Relaxed structures: TiAl(101) on LaOBr(001) (matlockite structure)

The metal film is strained to fit the substrate, and the learned potential PET-MAD placed it. DFT then relaxed the substrate's upper half and the film's two nearest planes, with the rest of the film rigid.

The substrate's slab alone (20 Br, 20 La and 20 O atoms), relaxed in r2SCAN+rVV10:
60
Lattice="4.1434 4.1434 0 -12.4303 8.2869 0 0 0 33.7434" pbc="T T F"
Br -2.073 4.141 5.5
Br 2.07 4.141 5.5
Br -10.36 8.285 5.5
Br -6.217 8.285 5.5
Br -2.073 8.285 5.5
La -0.002 2.07 7.087
La -8.289 6.213 7.087
La -4.145 6.213 7.087
La -0.002 6.213 7.087
La -8.289 10.357 7.087
O -2.074 2.07 8.278
O 2.07 2.07 8.278
O -4.146 4.142 8.278
O -0.002 4.142 8.278
O 4.141 4.142 8.278
O -6.217 6.213 8.278
O -2.074 6.213 8.278
O -8.289 8.285 8.278
O -4.146 8.285 8.278
O -6.217 10.357 8.278
La -2.073 4.142 9.472
La 2.07 4.142 9.472
La -10.36 8.285 9.472
La -6.217 8.285 9.472
La -2.073 8.285 9.472
Br 0 2.072 10.97
Br -8.287 6.215 10.97
Br -4.143 6.215 10.97
Br 0 6.215 10.97
Br -8.287 10.359 10.97
Br -6.215 4.143 13.006
Br -2.072 4.143 13.006
Br 2.072 4.143 13.006
Br -10.359 8.287 13.006
Br -6.215 8.287 13.006
La -0.002 2.07 14.503
La -8.289 6.213 14.503
La -4.145 6.213 14.503
La -0.002 6.213 14.503
La -8.289 10.357 14.503
O -2.074 2.07 15.696
O 2.069 2.07 15.696
O -4.146 4.141 15.696
O -0.003 4.141 15.696
O 4.141 4.141 15.696
O -6.218 6.213 15.696
O -2.074 6.213 15.696
O -8.289 8.285 15.696
O -4.146 8.285 15.696
O -6.218 10.357 15.696
La -2.074 4.141 16.887
La 2.069 4.141 16.887
La -10.361 8.285 16.887
La -6.218 8.285 16.887
La -2.074 8.285 16.887
Br -0.002 2.07 18.474
Br -8.289 6.213 18.474
Br -4.146 6.213 18.474
Br -0.002 6.213 18.474
Br -8.289 10.356 18.474

The strained film alone (24 Al and 24 Ti atoms), relaxed in r2SCAN+rVV10:
48
Lattice="4.1434 4.1434 0 -12.4303 8.2869 0 0 0 33.7434" pbc="T T F"
Al 0.742 3.332 20.76
Al -2.02 4.022 20.76
Al -4.783 4.713 20.76
Al -7.545 5.403 20.76
Al -6.164 10.237 20.76
Al -8.926 10.928 20.76
Ti -1.35 1.245 20.872
Ti 0.031 6.079 20.872
Ti -2.731 6.769 20.872
Ti -5.493 7.46 20.872
Ti -8.256 8.15 20.872
Ti -11.018 8.841 20.872
Ti 1.898 2.054 23.102
Ti -0.865 2.745 23.102
Ti -3.627 3.435 23.102
Al 3.966 4.129 23.085
Al 1.203 4.819 23.085
Al -1.559 5.51 23.085
Al -4.321 6.201 23.085
Al -7.084 6.891 23.085
Al -9.846 7.582 23.085
Ti -2.246 8.269 23.102
Ti -5.008 8.96 23.102
Ti -7.77 9.65 23.102
Al 0.311 1.512 25.375
Al -2.451 2.203 25.375
Ti 2.383 3.584 25.375
Ti -0.379 4.275 25.375
Ti -3.142 4.965 25.375
Ti -5.904 5.656 25.375
Ti -8.666 6.346 25.375
Al -1.07 7.037 25.375
Al -3.832 7.727 25.375
Al -6.595 8.418 25.375
Al -9.357 9.108 25.375
Ti -7.285 11.18 25.375
Ti -1.314 1.005 27.683
Al 0.758 3.077 27.683
Al -2.004 3.767 27.683
Al -4.766 4.458 27.683
Al -7.529 5.148 27.683
Ti 0.067 5.839 27.683
Ti -2.695 6.529 27.683
Ti -5.457 7.22 27.683
Ti -8.219 7.911 27.683
Ti -10.982 8.601 27.683
Al -6.148 9.982 27.683
Al -8.91 10.673 27.683
